Relaxed surfaces of SnGeTe3 (P-31m)

Miller indices refer to the conventional cell with roughly a = 7.2 Å, c = 7.3 Å. A slab's termination, or an adsorbate's site, needn't be the most stable one. Unless it was free, the lattice is the bulk crystal's, which may come from another functional.

A (0001) slab (4 Ge, 4 Sn and 12 Te atoms), relaxed in r2SCAN+rVV10:
20
Lattice="7.1533 0 0 -3.5767 6.195 0 0 0 25.4584" pbc="T T F"
Te 4.699 0 7.131
Te 1.227 2.125 7.131
Te -2.35 4.07 7.131
Ge 0 0 7.926
Sn 3.577 2.065 9.114
Sn 0 4.13 9.114
Ge 0 0 10.35
Te 2.464 0 11.12
Te -1.232 2.134 11.12
Te 2.345 4.061 11.12
Te 4.69 0 14.338
Te 1.232 2.134 14.338
Te -2.345 4.061 14.338
Ge 0 0 15.108
Sn 3.577 2.065 16.344
Sn 0 4.13 16.344
Ge 0 0 17.532
Te 2.454 0 18.327
Te -1.227 2.125 18.327
Te 2.35 4.07 18.327

A (10-13) slab (10 Ge, 10 Sn and 30 Te atoms), relaxed in r2SCAN+rVV10:
50
Lattice="7.1533 0 0 3.5767 19.9217 0 0 0 28.4736" pbc="T T F"
Te 8.393 18.143 7.295
Te 4.685 16.208 8.035
Ge 7.193 16.453 8.726
Te 8.357 14.116 8.797
Sn 3.571 18.722 9.104
Te 4.866 12.243 9.44
Te 8.325 10.274 10.162
Sn 3.614 14.856 10.561
Ge 3.62 10.535 10.92
Te 4.899 8.297 10.962
Ge 7.176 17.263 11.005
Te 6.026 19.509 11.137
Sn 7.182 12.883 11.281
Te 1.239 6.452 11.619
Te 9.708 17.529 11.597
Te 4.687 4.467 12.366
Te 6 15.429 12.43
Sn 7.232 9.025 12.8
Te 1.193 2.472 13.116
Ge 7.142 4.749 13.101
Te 9.479 13.638 13.132
Ge 3.605 11.402 13.181
Sn 3.608 7.089 13.513
Te 4.754 0.627 13.757
Te 6.079 11.702 13.855
Te 4.651 18.555 14.619
Te 2.4 9.708 14.716
Sn 3.545 3.246 14.961
Te 8.405 16.618 15.341
Ge 7.125 18.855 15.293
Ge 7.164 5.587 15.372
Te 5.96 7.863 15.358
Sn 7.075 1.31 15.674
Te 4.73 14.828 16.044
Te 2.466 5.868 16.108
Te 5.914 3.884 16.854
Te 8.175 12.728 16.877
Sn 3.548 17.374 17.192
Te 4.704 10.748 17.337
Te 2.254 2.039 17.511
Ge 3.554 12.994 17.468
Ge 7.11 19.722 17.553
Sn 7.116 15.401 17.913
Te 5.982 0.061 18.312
Te 5.864 18.014 19.034
Sn 7.159 11.535 19.37
Ge 3.537 13.804 19.747
Te 9.526 16.14 19.676
Te 6.045 14.049 20.439
Te 2.337 12.114 21.179
